Relaxed surfaces of Nb3Cu2Tl2 (P4/mmm)

Miller indices refer to the conventional cell with roughly a = 3.3 Å, c = 12.1 Å. A slab's termination, or an adsorbate's site, needn't be the most stable one. Unless it was free, the lattice is the bulk crystal's, which may come from another functional.

A (001) slab (2 Cu, 3 Nb and 2 Tl atoms), relaxed in r2SCAN:
7
Lattice="3.3405 0 0 0 3.3405 0 0 0 23.9319" pbc="T T F"
Tl 1.67 1.67 7.225
Cu 0 0 9.078
Nb 1.67 1.67 10.452
Nb 0 0 11.966
Nb 1.67 1.67 13.48
Cu 0 0 14.854
Tl 1.67 1.67 16.706

A (001) slab with H added as an adsorbate (8 Cu, 1 H, 12 Nb and 8 Tl atoms), relaxed in r2SCAN with the first 16 atoms held:
29
Lattice="6.6811 0 0 0 6.6811 0 0 0 23.9319" pbc="T T F"
Tl 1.67 1.67 5.975
Tl 5.011 1.67 5.975
Tl 1.67 5.011 5.975
Tl 5.011 5.011 5.975
Cu 0 0 7.828
Cu 3.341 0 7.828
Cu 0 3.341 7.828
Cu 3.341 3.341 7.828
Nb 1.67 1.67 9.202
Nb 5.011 1.67 9.202
Nb 1.67 5.011 9.202
Nb 5.011 5.011 9.202
Nb 0 0 10.716
Nb 3.341 0 10.716
Nb 0 3.341 10.716
Nb 3.341 3.341 10.716
Nb 5.011 1.67 12.229
Nb 1.67 5.011 12.229
Nb 5.011 5.011 12.249
Nb 1.67 1.67 12.28
Cu 3.357 3.357 13.626
Cu 6.665 3.357 13.626
Cu 3.357 6.665 13.626
Cu 6.665 6.665 13.626
Tl 1.67 1.67 15.148
Tl 5.011 5.011 15.349
Tl 5.011 1.67 15.721
Tl 1.67 5.011 15.721
H 1.67 1.67 16.897

A (001) slab with H added as an adsorbate (8 Cu, 1 H, 12 Nb and 8 Tl atoms), relaxed in r2SCAN with the first 16 atoms held:
29
Lattice="6.6811 0 0 0 6.6811 0 0 0 23.9319" pbc="T T F"
Tl 1.67 1.67 5.975
Tl 5.011 1.67 5.975
Tl 1.67 5.011 5.975
Tl 5.011 5.011 5.975
Cu 0 0 7.828
Cu 3.341 0 7.828
Cu 0 3.341 7.828
Cu 3.341 3.341 7.828
Nb 1.67 1.67 9.202
Nb 5.011 1.67 9.202
Nb 1.67 5.011 9.202
Nb 5.011 5.011 9.202
Nb 0 0 10.716
Nb 3.341 0 10.716
Nb 0 3.341 10.716
Nb 3.341 3.341 10.716
Nb 1.68 1.62 12.237
Nb 5.037 1.743 12.236
Nb 1.69 5.039 12.23
Nb 4.983 4.98 12.238
Cu 3.464 0.056 13.586
Cu 3.241 3.297 13.6
Cu 0.128 3.408 13.584
Cu 6.598 6.664 13.64
H 0.111 0.235 15.188
Tl 5.24 4.74 15.492
Tl 1.964 5.343 15.565
Tl 4.728 1.463 15.705
Tl 1.456 2.063 15.753
